Relaxed structures from a DFT study of interstitial O in amorphous In-Ga-Zn oxide (In:Ga:Zn = 4:1:1)

They can include metastable forms and reference structures, such as a clean host or a free molecule. Learned potentials proposed many of the starting structures, and made any amorphous part.

A periodic cell (Ga12In48O103Zn12), relaxed in r2SCAN:
175
Lattice="13.239 0 0 0 13.239 0 0 0 13.239" pbc="T T T"
O 6.941 5.479 0.233
O 10.632 10.983 0.364
O 11.085 5.048 0.496
O 8.954 7.473 0.484
O 5.83 8.114 0.627
O 1.684 1.973 0.695
O 3.421 9.988 0.738
In 0.678 3.896 0.812
O 3.949 13.23 0.797
O 11.772 8.335 0.933
O 6.817 11.524 0.855
Zn 8.601 2.005 1.047
In 3.711 7.87 1.048
O 8.877 0.071 1.128
In 5.263 4.473 1.103
O 0.413 6.015 1.13
Ga 11.847 6.555 1.094
In 4.757 11.398 1.26
In 13.005 0.894 1.375
In 0.219 9.486 1.454
O 6.871 2.701 1.77
O 3.618 5.782 1.846
In 7.359 7.047 1.83
O 4.31 2.801 2.113
O 8.929 5.258 2.144
In 2.858 1.031 2.243
O 12.55 2.821 2.181
Ga 7.76 12.315 2.241
O 1.597 8.261 2.336
In 10.789 11.509 2.364
O 1.196 12.985 2.383
In 10.775 4.18 2.491
O 11.551 0.119 2.648
O 9.417 2.556 2.845
Ga 5.79 1.741 2.949
O 6.169 5.49 2.884
O 12.548 10.585 2.927
O 11.659 6.116 3
O 4.172 8.22 3.092
O 8.929 11.148 3.056
Zn 3.03 3.802 3.172
O 1.205 4.448 3.167
In 7.726 4.061 3.34
In 0.827 6.475 3.253
O 4.866 11.004 3.263
O 7.367 8.494 3.383
O 6.881 0.059 3.543
O 4.439 0.576 3.64
In 4.403 6.236 3.882
In 10.78 1.468 4.067
O 2.236 2.1 4.069
In 0.271 12.378 4.13
In 2.487 8.937 4.192
In 0.19 2.99 4.298
In 5.579 9.194 4.293
O 6.601 2.517 4.531
Ga 11.216 7.158 4.456
Ga 5.538 12.194 4.477
O 11.272 3.603 4.585
O 12.985 7.749 4.571
O 10.432 8.832 4.64
In 8.518 9.76 4.567
O 3.939 4.376 4.771
O 2.361 6.841 4.817
O 1.252 10.452 4.847
O 12.736 1.093 4.888
Ga 3.306 0.849 5.135
O 8.245 5.121 5.072
In 12.479 9.719 5.075
O 6.685 10.816 5.219
O 9.587 0.324 5.274
O 11.827 11.667 5.281
O 5.413 7.285 5.409
O 1.852 13.016 5.502
O 3.856 9.656 5.625
In 7.798 1.18 5.684
Zn 5.352 3.436 5.671
O 4.401 12.6 5.926
O 10.729 6.568 6.148
Zn 2.773 11.246 6.13
Zn 2.733 3.518 6.209
In 9.906 4.574 6.184
O 4.059 2.028 6.403
O 0.832 3.042 6.412
In 7.009 6.237 6.379
O 9.093 10.577 6.479
Ga 2.116 6.45 6.639
O 7.914 8.119 6.637
In 10.409 12.218 6.698
In 0.517 0.797 6.823
O 8.753 2.718 6.833
O 0.381 5.84 6.929
Zn 4.528 8.35 7.009
O 6.031 4.38 7.143
In 9.882 8.627 7.053
O 12.044 8.977 7.102
O 6.909 13.158 7.087
Zn 7.173 11.063 7.174
O 2.989 5.007 7.345
Zn 12.283 7.06 7.383
O 0.45 11.746 7.366
O 11.362 3.864 7.556
Ga 13.178 4.178 7.616
O 2.679 7.881 7.627
In 4.925 0.555 7.691
O 11.89 0.679 7.702
O 1.785 11.273 7.909
O 8.648 5.337 7.965
O 5.702 9.738 8.018
In 10.367 2.126 8.132
O 5.682 6.916 8.065
O 1.969 1.017 8.303
O 9.532 0.144 8.361
In 7.471 3.59 8.502
In 4.592 5.193 8.63
In 12.898 10.263 8.623
O 10.914 11.025 8.557
In 7.043 8.282 8.796
O 6.21 1.765 8.961
O 9.124 8.436 9.111
O 11.529 6.904 9.187
O 7.579 11.269 9.209
O 4.225 12.566 9.164
In 7.714 0.237 9.34
O 0.479 3.913 9.338
Zn 1.914 2.582 9.448
In 11.353 12.933 9.533
In 9.708 6.012 9.617
In 2.041 12.621 9.632
O 8.895 2.486 9.675
In 2.499 7.995 9.705
In 5.06 10.757 9.704
O 0.481 8.702 9.755
O 3.509 3.538 9.954
O 6.143 4.444 9.984
In 9.406 10.357 9.996
O 3.442 6.246 10.136
O 13.125 11.862 10.145
O 3.233 9.823 10.189
O 11.37 1.623 10.509
Zn 5.24 2.689 10.497
O 10.769 4.44 10.597
Ga 12.244 7.923 10.562
O 6.324 8.022 10.806
O 1.364 1.369 10.943
Ga 9.985 2.859 11.146
In 12.777 4.665 11.051
O 10.296 12.024 11.116
O 8.469 5.927 11.224
O 11.179 9.303 11.207
Ga 3.173 4.821 11.291
O 7.555 0.083 11.422
In 6.352 5.982 11.499
Ga 12.897 1.534 11.607
O 2.527 12.195 11.588
O 4.717 1.345 11.709
O 5.425 11.038 11.749
O 12.73 6.653 11.768
Zn 5.714 12.991 11.874
O 8.476 10.082 12.007
In 2.515 10.19 12.142
In 12.181 11.361 12.061
O 1.568 4.806 12.171
O 4.653 4.842 12.348
In 2.843 0.842 12.408
O 2.562 7.968 12.427
In 6.548 9.374 12.422
O 12.681 3.118 12.485
In 8.776 12.148 12.629
Zn 1.217 6.727 12.71
O 12.562 0.126 12.761
O 9.2 3.06 12.773
O 0.514 10.292 12.864
In 10.073 9 13.046
In 9.051 5.248 13.149

A periodic cell (Ga12In48O103Zn12), relaxed in HSE06:
175
Lattice="13.239 0 0 0 13.239 0 0 0 13.239" pbc="T T T"
O 6.951 5.485 0.239
O 10.652 10.977 0.342
O 11.08 5.048 0.514
O 8.969 7.473 0.482
O 5.859 8.167 0.641
O 1.675 1.977 0.695
O 3.446 9.995 0.725
In 0.67 3.884 0.805
O 6.671 11.862 0.791
O 3.836 13.208 0.82
O 11.776 8.316 0.906
Zn 8.622 2.019 1.048
O 8.943 0.074 1.122
In 5.257 4.512 1.11
O 0.402 5.992 1.145
Ga 11.843 6.546 1.12
In 3.744 7.892 1.057
In 4.698 11.428 1.31
In 13.012 0.898 1.395
In 0.179 9.488 1.477
O 6.882 2.694 1.786
In 7.37 7.072 1.819
O 3.645 5.816 1.853
O 4.313 2.844 2.114
In 2.834 1.073 2.246
O 12.561 2.828 2.185
O 8.937 5.257 2.155
Ga 7.731 12.408 2.206
In 10.754 11.562 2.318
O 1.55 8.28 2.372
O 1.183 13.016 2.427
In 10.779 4.182 2.503
O 11.543 0.138 2.652
O 9.429 2.568 2.85
O 6.183 5.519 2.873
O 12.485 10.603 2.916
Ga 5.773 1.779 2.962
O 11.643 6.123 3.009
O 8.876 11.158 2.952
O 4.152 8.237 3.104
Zn 3.027 3.825 3.194
O 1.199 4.468 3.209
In 7.722 4.078 3.334
In 0.811 6.485 3.266
O 4.935 11.007 3.269
O 7.368 8.504 3.384
O 6.899 0.08 3.588
O 4.437 0.594 3.61
In 4.412 6.251 3.878
In 10.789 1.483 4.069
O 2.245 2.117 4.08
In 0.259 12.376 4.144
In 2.468 8.924 4.214
In 0.189 2.996 4.3
In 5.58 9.188 4.294
O 6.601 2.541 4.531
Ga 11.191 7.169 4.455
In 8.526 9.809 4.507
Ga 5.582 12.19 4.497
O 11.273 3.602 4.582
O 12.957 7.752 4.58
O 10.407 8.839 4.612
O 3.955 4.401 4.776
O 2.348 6.841 4.823
O 1.226 10.445 4.827
O 12.739 1.104 4.884
Ga 3.311 0.84 5.119
O 8.222 5.106 5.088
In 12.447 9.724 5.057
O 6.693 10.789 5.229
O 9.603 0.342 5.273
O 11.839 11.671 5.309
O 5.419 7.288 5.401
O 1.845 13.027 5.505
In 7.808 1.191 5.648
O 3.851 9.658 5.614
Zn 5.348 3.438 5.685
O 4.402 12.601 5.892
O 10.701 6.564 6.132
Zn 2.768 11.251 6.118
Zn 2.735 3.504 6.207
In 9.889 4.577 6.187
O 4.062 2.008 6.401
O 0.823 3.052 6.404
In 6.99 6.224 6.385
O 9.099 10.576 6.433
Ga 2.115 6.43 6.641
O 7.899 8.075 6.694
In 10.398 12.223 6.693
In 0.502 0.801 6.814
O 8.747 2.713 6.82
O 0.38 5.85 6.971
Zn 4.535 8.36 7.01
O 6.907 13.165 7.014
In 9.844 8.641 7.056
O 11.991 8.981 7.082
O 6.03 4.373 7.162
Zn 7.191 11.063 7.18
O 2.998 4.993 7.344
Zn 12.248 7.061 7.365
O 0.474 11.711 7.386
O 11.355 3.857 7.539
Ga 13.171 4.175 7.614
O 2.684 7.869 7.606
In 4.963 0.533 7.656
O 11.885 0.689 7.699
O 1.794 11.288 7.897
O 8.653 5.301 7.983
In 10.355 2.124 8.102
O 5.663 6.902 8.066
O 5.706 9.739 8.07
O 1.89 1.023 8.324
O 9.535 0.158 8.355
In 7.466 3.568 8.502
O 10.902 11.049 8.542
In 4.586 5.185 8.645
In 12.853 10.259 8.602
In 7.033 8.259 8.796
O 6.233 1.723 8.958
O 9.093 8.509 9.105
O 4.176 12.555 9.078
O 11.471 6.924 9.17
O 7.618 11.32 9.183
O 0.477 3.905 9.332
In 7.737 0.236 9.365
Zn 1.903 2.577 9.478
In 11.36 12.943 9.52
In 9.732 5.926 9.621
In 2.017 12.622 9.611
O 8.922 2.501 9.662
In 2.469 7.982 9.657
O 0.455 8.695 9.703
In 4.992 10.787 9.703
O 3.519 3.507 9.993
O 6.133 4.403 9.979
In 9.395 10.382 9.992
O 3.376 6.224 10.115
O 13.113 11.854 10.133
O 3.245 9.751 10.232
O 11.379 1.586 10.548
Zn 5.233 2.609 10.505
Ga 12.233 7.909 10.538
O 10.82 4.404 10.583
O 6.368 7.925 10.801
O 1.376 1.353 10.98
Ga 10.007 2.846 11.144
In 12.813 4.645 11.051
O 10.338 12 11.1
O 8.507 5.862 11.23
O 11.186 9.285 11.21
Ga 3.186 4.815 11.303
O 7.652 0.1 11.439
In 6.399 5.908 11.489
O 2.529 12.152 11.54
Ga 12.908 1.514 11.637
O 4.775 1.254 11.747
O 12.78 6.634 11.705
O 5.49 11.004 11.697
O 8.47 10.103 12.041
In 12.213 11.355 12.049
Zn 5.874 12.952 12.095
O 1.587 4.787 12.191
In 2.501 10.162 12.155
In 6.543 9.321 12.342
In 2.873 0.788 12.386
O 4.668 4.859 12.352
O 12.691 3.113 12.481
O 2.561 7.962 12.505
In 8.87 12.166 12.617
Zn 1.221 6.706 12.727
O 12.575 0.11 12.792
O 9.214 3.064 12.763
O 0.518 10.296 12.897
In 10.079 8.996 13.029
In 9.057 5.239 13.173

A periodic cell (Ga12In48O103Zn12, charge -1, net moment 1 μB), relaxed in r2SCAN:
175
Lattice="13.239 0 0 0 13.239 0 0 0 13.239" pbc="T T T"
O 6.923 5.454 0.274
O 11.077 5.055 0.389
O 10.664 11.017 0.435
O 8.929 7.488 0.503
O 1.682 1.959 0.653
O 5.791 8.084 0.72
O 3.892 0.011 0.811
In 0.687 3.862 0.763
O 3.418 10.001 0.763
O 11.838 8.292 0.882
Zn 8.507 1.996 1.025
O 0.439 5.994 1.043
O 6.696 11.286 0.993
O 8.65 0.062 1.116
In 5.234 4.467 1.147
Ga 11.872 6.517 1.061
In 3.685 7.859 1.126
In 12.996 0.838 1.338
In 0.346 9.393 1.308
In 4.649 11.457 1.408
O 6.819 2.709 1.795
In 7.343 7.047 1.859
O 3.599 5.758 1.955
O 4.291 2.796 2.148
O 12.537 2.779 2.134
O 8.946 5.262 2.144
In 2.847 1.107 2.252
Ga 7.735 12.166 2.275
In 10.775 4.137 2.4
O 1.675 8.24 2.353
O 1.208 13.045 2.422
O 11.437 0.107 2.479
In 10.865 11.371 2.555
O 9.386 2.56 2.774
O 12.776 10.565 2.752
O 6.174 5.483 2.907
O 11.712 6.012 2.9
Ga 5.793 1.693 2.986
O 1.197 4.393 3.097
O 8.929 11.059 3.106
Zn 3.045 3.851 3.197
In 0.92 6.428 3.181
O 4.188 8.219 3.173
In 7.73 4.057 3.333
O 7.342 8.48 3.389
O 4.751 11.008 3.39
O 6.834 13.233 3.521
O 4.405 0.566 3.659
In 10.78 1.443 3.924
In 4.474 6.257 3.97
O 2.23 2.106 4.138
O 10.545 8.807 4.122
In 0.332 12.335 4.135
In 0.171 2.955 4.26
Ga 11.228 7.107 4.297
In 2.493 8.934 4.264
In 5.601 9.226 4.328
O 6.623 2.491 4.548
O 11.265 3.537 4.516
O 13.037 7.638 4.485
In 8.616 9.543 4.646
Ga 5.546 12.174 4.562
O 3.981 4.384 4.787
O 2.399 6.812 4.833
In 12.462 9.624 4.816
O 11.639 11.569 4.785
O 12.7 1.041 4.886
O 1.205 10.423 4.941
O 8.221 5.085 5.083
O 9.591 0.38 5.194
Ga 3.301 0.809 5.176
O 6.708 10.801 5.276
O 5.52 7.327 5.485
O 1.826 12.974 5.571
In 7.842 1.225 5.731
Zn 5.401 3.46 5.694
O 3.848 9.671 5.694
O 10.824 6.457 5.942
O 4.403 12.609 5.992
In 9.942 4.557 6.097
Zn 2.752 3.495 6.181
Zn 2.702 11.191 6.327
O 4.099 2.036 6.388
O 0.819 3.103 6.358
O 8.316 8.155 6.412
O 9.172 10.642 6.43
In 7.185 6.349 6.452
In 10.488 12.216 6.453
Ga 2.143 6.426 6.646
In 0.525 0.879 6.815
O 8.794 2.743 6.879
O 12.108 9.07 6.872
Zn 4.596 8.38 7.037
O 0.416 5.911 7.065
O 6.971 13.194 7.123
O 6.051 4.438 7.155
Zn 12.232 7.121 7.158
Zn 7.257 11.082 7.192
O 3.008 4.974 7.345
O 12.405 12.45 7.347
O 11.365 3.97 7.535
In 9.987 8.917 7.46
Ga 13.187 4.207 7.604
O 2.771 7.843 7.606
In 4.951 0.592 7.712
O 8.648 5.365 7.952
O 1.731 11.136 8.008
O 5.795 6.942 8.118
O 5.747 9.753 8.098
O 9.745 0.184 8.218
O 2.069 1.016 8.234
In 10.409 2.261 8.238
O 12.312 1.319 8.28
In 13.059 10.404 8.359
In 7.464 3.629 8.513
In 4.609 5.224 8.622
O 10.876 10.611 8.664
O 6.246 1.785 8.97
O 11.297 7.219 8.963
In 6.876 8.32 9.146
O 7.706 11.337 9.175
O 4.233 12.613 9.176
In 7.854 0.274 9.29
O 0.488 3.878 9.313
O 8.909 8.426 9.285
Zn 1.927 2.547 9.419
In 11.408 12.866 9.408
In 2.01 12.573 9.54
In 9.671 6.071 9.611
In 2.407 7.99 9.633
O 0.439 8.745 9.612
O 8.86 2.455 9.693
In 4.992 10.807 9.727
O 3.514 3.531 9.949
O 6.125 4.472 10.014
O 3.417 6.263 10.121
O 13.109 11.853 10.098
In 9.381 10.337 10.155
O 3.332 9.678 10.257
Ga 12.194 8.017 10.416
Zn 5.24 2.685 10.487
O 10.745 4.416 10.489
O 11.247 1.553 10.63
O 1.35 1.343 10.902
In 12.761 4.611 11.01
O 6.225 8.058 11.086
O 10.352 12.042 11.084
Ga 9.959 2.856 11.184
O 8.431 5.912 11.22
Ga 3.165 4.82 11.267
O 11.137 9.27 11.299
O 7.648 0.095 11.389
O 12.764 6.65 11.5
O 2.56 12.159 11.503
Ga 12.873 1.489 11.562
In 6.305 5.987 11.578
O 4.737 1.354 11.729
O 5.462 11.106 11.732
Zn 5.792 13.033 11.808
In 12.197 11.323 12.02
O 1.544 4.776 12.116
O 8.461 10.146 12.129
In 2.576 10.171 12.132
In 2.839 0.793 12.36
O 12.665 3.083 12.449
O 4.597 4.873 12.396
Zn 1.172 6.708 12.577
O 2.519 7.964 12.553
In 8.917 12.215 12.635
O 12.644 0.067 12.721
In 6.509 9.519 12.668
O 0.552 10.242 12.738
O 9.153 3.087 12.788
In 9.025 5.284 13.155
In 10.077 9.035 13.157

A periodic cell (Ga12In48O103Zn12, charge -1, net moment 1 μB), relaxed in HSE06:
175
Lattice="13.239 0 0 0 13.239 0 0 0 13.239" pbc="T T T"
O 6.925 5.459 0.282
O 11.066 5.045 0.408
O 10.658 10.998 0.437
O 8.951 7.479 0.525
O 1.68 1.955 0.646
In 0.68 3.847 0.743
O 5.807 8.116 0.737
O 3.497 10.013 0.719
O 3.84 13.233 0.809
O 11.844 8.266 0.856
Zn 8.517 1.998 1.029
O 6.683 11.331 0.969
O 8.657 0.055 1.097
O 0.431 5.962 1.059
Ga 11.868 6.498 1.078
In 3.702 7.888 1.142
In 5.226 4.503 1.156
In 0.314 9.374 1.326
In 13.005 0.838 1.354
In 4.654 11.484 1.426
O 6.829 2.71 1.818
In 7.348 7.067 1.853
O 3.625 5.793 1.964
O 4.295 2.824 2.138
O 12.556 2.784 2.127
In 2.846 1.131 2.24
O 8.95 5.252 2.152
Ga 7.737 12.174 2.263
In 10.778 4.136 2.409
O 1.667 8.257 2.368
O 1.208 13.068 2.444
O 11.436 0.115 2.477
In 10.864 11.389 2.545
O 12.753 10.563 2.75
O 9.402 2.564 2.775
O 6.187 5.505 2.905
O 11.7 6.011 2.906
Ga 5.794 1.709 2.996
O 1.205 4.41 3.134
O 8.934 11.069 3.098
Zn 3.051 3.857 3.215
In 0.93 6.434 3.181
O 4.178 8.23 3.192
In 7.728 4.07 3.331
O 7.344 8.49 3.388
O 4.801 11.013 3.385
O 6.839 13.228 3.526
O 4.403 0.585 3.626
In 10.795 1.451 3.917
In 4.489 6.269 3.972
O 2.24 2.109 4.133
O 10.551 8.803 4.129
In 0.342 12.331 4.137
In 0.18 2.961 4.254
Ga 11.239 7.109 4.302
In 2.484 8.922 4.283
In 5.605 9.226 4.325
O 11.276 3.526 4.507
O 13.039 7.652 4.464
O 6.628 2.495 4.556
In 8.627 9.539 4.634
Ga 5.583 12.162 4.571
O 3.998 4.402 4.79
O 2.397 6.817 4.84
In 12.45 9.63 4.818
O 11.66 11.581 4.789
O 12.717 1.05 4.872
O 1.195 10.418 4.927
O 8.215 5.07 5.098
O 9.613 0.416 5.203
Ga 3.313 0.805 5.156
O 6.713 10.778 5.294
O 5.537 7.335 5.485
O 1.832 12.978 5.571
In 7.859 1.244 5.722
Zn 5.404 3.465 5.706
O 3.838 9.68 5.691
O 10.849 6.42 5.926
O 4.423 12.624 5.96
In 9.943 4.55 6.091
Zn 2.762 3.492 6.19
O 0.82 3.115 6.348
Zn 2.669 11.186 6.329
O 4.099 2.023 6.387
O 8.36 8.148 6.381
O 9.201 10.655 6.403
In 10.496 12.235 6.436
In 7.206 6.363 6.46
Ga 2.145 6.418 6.648
In 0.516 0.891 6.796
O 8.791 2.748 6.88
O 12.089 9.068 6.872
Zn 4.608 8.392 7.032
O 0.421 5.923 7.095
O 6.982 13.208 7.087
O 6.054 4.439 7.17
Zn 12.208 7.114 7.174
Zn 7.29 11.092 7.195
O 3.027 4.979 7.343
O 12.377 12.489 7.362
O 11.365 3.947 7.515
In 9.973 8.948 7.464
Ga 13.183 4.21 7.596
O 2.786 7.832 7.601
In 4.982 0.576 7.682
O 8.648 5.356 7.96
O 1.693 11.128 8.018
O 5.825 6.946 8.121
O 9.748 0.195 8.217
O 2.003 1.025 8.244
In 10.397 2.26 8.227
O 5.726 9.757 8.155
O 12.292 1.308 8.257
In 13.034 10.396 8.377
In 7.46 3.626 8.511
In 4.619 5.244 8.624
O 10.881 10.602 8.677
O 6.258 1.76 8.961
O 11.266 7.208 8.98
O 7.781 11.361 9.134
O 4.183 12.606 9.1
In 6.85 8.332 9.188
In 7.87 0.268 9.282
O 0.476 3.879 9.304
O 8.877 8.46 9.266
Zn 1.91 2.549 9.443
In 11.388 12.863 9.417
In 1.964 12.587 9.522
In 9.669 6.038 9.615
In 2.372 7.97 9.601
O 0.415 8.725 9.598
O 8.867 2.469 9.681
In 4.861 10.805 9.716
O 3.509 3.527 9.962
O 6.119 4.465 10.008
O 3.388 6.261 10.11
O 13.083 11.858 10.109
In 9.382 10.334 10.16
O 3.292 9.617 10.302
Ga 12.178 8 10.42
Zn 5.223 2.658 10.467
O 10.758 4.405 10.481
O 11.245 1.538 10.639
O 1.341 1.323 10.921
In 12.769 4.609 10.995
O 6.237 8.015 11.113
O 10.356 12.026 11.097
Ga 9.964 2.855 11.177
O 8.45 5.896 11.233
Ga 3.178 4.822 11.269
O 11.132 9.253 11.307
O 7.672 0.086 11.371
O 12.787 6.634 11.476
O 2.574 12.129 11.456
Ga 12.863 1.481 11.576
In 6.332 5.953 11.581
O 4.725 1.31 11.705
O 5.502 11.092 11.657
Zn 5.821 13.016 11.784
In 12.189 11.334 12.039
O 1.56 4.767 12.121
O 8.454 10.138 12.133
In 2.538 10.159 12.154
In 2.836 0.754 12.345
O 12.674 3.093 12.428
O 4.609 4.883 12.396
Zn 1.171 6.683 12.596
O 2.476 7.982 12.637
In 6.488 9.524 12.65
In 8.91 12.2 12.629
O 12.638 0.072 12.744
O 9.151 3.088 12.776
O 0.54 10.283 12.791
In 9.024 5.275 13.174
In 10.075 9.025 13.153

A periodic cell (Ga12In48O103Zn12, charge -2), relaxed in r2SCAN:
175
Lattice="13.239 0 0 0 13.239 0 0 0 13.239" pbc="T T T"
O 6.912 5.461 0.276
O 11.065 5.062 0.387
O 10.684 11.036 0.405
O 8.914 7.509 0.493
O 1.685 1.956 0.687
O 5.788 8.092 0.709
O 3.875 0.008 0.837
In 0.701 3.861 0.79
O 3.39 10.003 0.768
O 11.834 8.293 0.89
Zn 8.49 1.996 1.021
O 0.436 5.996 1.05
O 6.663 11.228 1.001
O 8.607 0.06 1.055
In 5.224 4.464 1.15
Ga 11.869 6.517 1.063
In 3.688 7.862 1.125
In 0.355 9.391 1.289
In 12.996 0.835 1.368
In 4.632 11.447 1.414
O 6.806 2.717 1.8
In 7.332 7.056 1.854
O 3.588 5.755 1.959
O 8.936 5.265 2.144
O 4.286 2.787 2.163
O 12.532 2.779 2.158
Ga 7.725 12.151 2.223
In 2.84 1.099 2.284
O 1.687 8.244 2.344
O 11.378 0.133 2.434
In 10.767 4.13 2.396
In 10.879 11.376 2.538
O 1.196 13.05 2.472
O 12.794 10.566 2.728
O 9.371 2.559 2.773
O 6.166 5.485 2.905
O 11.694 6 2.894
Ga 5.789 1.681 2.99
O 1.192 4.386 3.111
O 8.928 11.056 3.055
Zn 3.038 3.835 3.221
In 0.939 6.427 3.173
O 4.198 8.216 3.171
In 7.72 4.057 3.332
O 7.333 8.486 3.386
O 4.693 11.007 3.403
O 6.792 13.215 3.446
O 4.388 0.578 3.711
In 10.763 1.435 3.926
In 4.468 6.253 3.973
O 10.541 8.819 4.076
O 2.216 2.106 4.163
In 0.334 12.341 4.191
In 0.158 2.949 4.297
Ga 11.225 7.121 4.272
In 2.499 8.948 4.252
In 5.598 9.233 4.336
O 13.034 7.646 4.434
O 11.246 3.535 4.526
Ga 5.511 12.188 4.546
O 6.627 2.471 4.557
In 8.62 9.561 4.619
O 11.615 11.569 4.723
O 3.981 4.378 4.797
O 2.402 6.821 4.824
In 12.46 9.629 4.791
O 12.664 1.033 4.904
O 1.207 10.426 4.948
O 8.205 5.086 5.08
O 9.583 0.349 5.186
Ga 3.261 0.808 5.225
O 6.699 10.827 5.254
O 5.517 7.324 5.484
O 1.789 12.99 5.64
Zn 5.394 3.442 5.702
O 3.85 9.663 5.696
In 7.872 1.241 5.757
O 10.794 6.498 5.918
O 4.389 12.6 6.011
In 9.941 4.586 6.083
Zn 2.73 3.481 6.207
O 4.09 2.033 6.418
O 0.803 3.096 6.378
O 8.299 8.165 6.398
O 9.178 10.642 6.399
Zn 2.712 11.19 6.354
In 7.179 6.349 6.456
In 10.529 12.192 6.458
Ga 2.136 6.42 6.635
O 12.121 9.033 6.822
In 0.402 0.835 6.913
O 8.815 2.766 6.878
O 0.412 5.892 7.009
Zn 4.595 8.371 7.039
Zn 12.228 7.096 7.149
O 6.983 13.197 7.119
O 6.051 4.425 7.158
Zn 7.277 11.078 7.172
O 3.018 4.979 7.334
O 12.432 12.289 7.336
In 9.99 8.894 7.435
O 11.343 4.102 7.56
Ga 13.176 4.198 7.63
O 2.77 7.833 7.596
In 4.973 0.587 7.72
O 8.63 5.381 7.955
O 1.802 11.067 8.049
O 5.787 6.936 8.122
O 5.758 9.742 8.086
O 9.786 0.194 8.196
In 10.45 2.322 8.231
O 2.034 0.999 8.264
In 13.06 10.409 8.295
O 12.332 1.528 8.366
In 7.471 3.632 8.522
In 4.604 5.214 8.625
O 10.87 10.49 8.64
O 6.267 1.782 8.973
O 11.318 7.19 8.963
In 6.886 8.311 9.142
O 7.723 11.329 9.15
O 4.264 12.618 9.194
In 7.908 0.269 9.265
O 0.563 4.002 9.332
O 8.914 8.388 9.282
In 11.524 12.984 9.342
Zn 1.879 2.545 9.428
In 2.031 12.546 9.535
In 9.681 6.065 9.609
In 2.402 7.989 9.617
O 0.443 8.749 9.592
O 8.886 2.465 9.681
In 5.005 10.795 9.715
O 3.509 3.515 9.947
O 6.121 4.466 10.017
O 3.416 6.26 10.122
In 9.411 10.33 10.124
O 13.139 11.863 10.077
O 3.373 9.642 10.274
Ga 12.204 8.019 10.402
Zn 5.234 2.67 10.481
O 10.752 4.407 10.503
O 11.214 1.509 10.773
O 1.349 1.377 10.949
In 12.767 4.614 11.026
O 10.405 12.048 11.005
O 6.24 8.058 11.088
Ga 9.959 2.847 11.2
O 8.428 5.896 11.214
Ga 3.16 4.809 11.26
O 11.149 9.26 11.299
O 7.677 0.099 11.356
O 12.77 6.658 11.506
O 2.577 12.154 11.505
Ga 12.871 1.493 11.616
In 6.301 5.986 11.576
O 4.75 1.344 11.742
O 5.486 11.107 11.714
Zn 5.819 13.03 11.767
In 12.221 11.329 11.973
O 1.558 4.774 12.141
In 2.581 10.16 12.121
O 8.484 10.171 12.109
In 2.842 0.789 12.373
O 4.594 4.863 12.395
O 12.675 3.101 12.486
Zn 1.176 6.704 12.578
O 2.526 7.956 12.559
In 8.999 12.246 12.573
In 6.536 9.529 12.664
O 0.553 10.215 12.704
O 12.711 0.039 12.751
O 9.128 3.099 12.794
In 10.085 9.046 13.147
In 9.015 5.291 13.154
